Relaxed structures: Fm-3m KH(110) on F-43m GaAs(110)

1 cell of KH(110) on 1 of GaAs(110), with [1-10] along [1-10]; the film is strained by +0.5% and +0.5% in the plane and −0.1% along its normal. The learned potential PET-MAD placed the film on the substrate, for up to three pairs of terminations. DFT then relaxed up to 6 Å on each side of the interface, with the rest of the substrate held and the rest of the film rigid, and the same atoms of each slab alone.

The interface (12 As, 12 Ga, 10 H and 10 K atoms), relaxed in r2SCAN+rVV10:
44
Lattice="3.9949 0 0 0 5.6497 0 0 0 56" pbc="T T F"
As 3.987 1.229 7.242
Ga 1.99 2.421 7.911
Ga 3.994 0.015 9.396
As 1.995 4.246 9.496
As 3.994 1.387 11.461
Ga 1.997 2.811 11.493
Ga 0 0 13.475
As 1.998 4.237 13.475
As 0 1.412 15.472
Ga 1.998 2.825 15.472
Ga 0 0 17.47
As 1.998 4.237 17.47
As 0 1.412 19.467
Ga 1.998 2.825 19.467
Ga 0 0 21.465
As 1.998 4.237 21.465
As 0 1.412 23.462
Ga 1.998 2.825 23.462
As 1.999 4.24 25.448
Ga 0.002 0.001 25.465
Ga 2 2.842 27.445
As 0.003 1.431 27.468
Ga 0.002 5.521 29.335
As 1.999 4.146 29.474
H 0.002 0.448 30.909
K 0.002 2.775 31.421
K 1.999 5.517 32.798
H 2 2.668 33.251
H 0.002 5.481 34.872
K 0.003 2.657 35.05
H 2 2.656 36.947
K 2 5.481 36.947
K 0.002 2.656 38.933
H 0.002 5.481 38.933
H 2 2.656 40.919
K 2 5.481 40.919
K 0.002 2.656 42.905
H 0.002 5.481 42.905
H 2.001 2.656 44.821
K 1.996 5.481 44.868
K 0.008 2.658 46.849
H 3.993 5.482 46.911
H 2.001 2.659 48.654
K 2.001 5.482 48.763

The strained slab of Fm-3m KH(110) alone (10 H and 10 K atoms), relaxed in r2SCAN+rVV10:
20
Lattice="3.9949 0 0 0 5.6497 0 0 0 30.72" pbc="T T F"
K 0.002 2.663 6.522
H 3.993 5.488 6.631
H 1.993 2.662 8.374
K 2 5.489 8.437
K 0.001 2.664 10.419
H 3.994 5.487 10.464
H 1.998 2.663 12.382
K 1.998 5.488 12.382
K 0.001 2.663 14.368
H 0.001 5.488 14.368
H 1.998 2.663 16.354
K 1.998 5.488 16.354
K 0.001 2.663 18.34
H 0.001 5.488 18.34
H 1.999 2.664 20.256
K 1.995 5.489 20.304
K 0.006 2.666 22.284
H 3.992 5.49 22.347
H 2 2.667 24.09
K 2 5.49 24.198
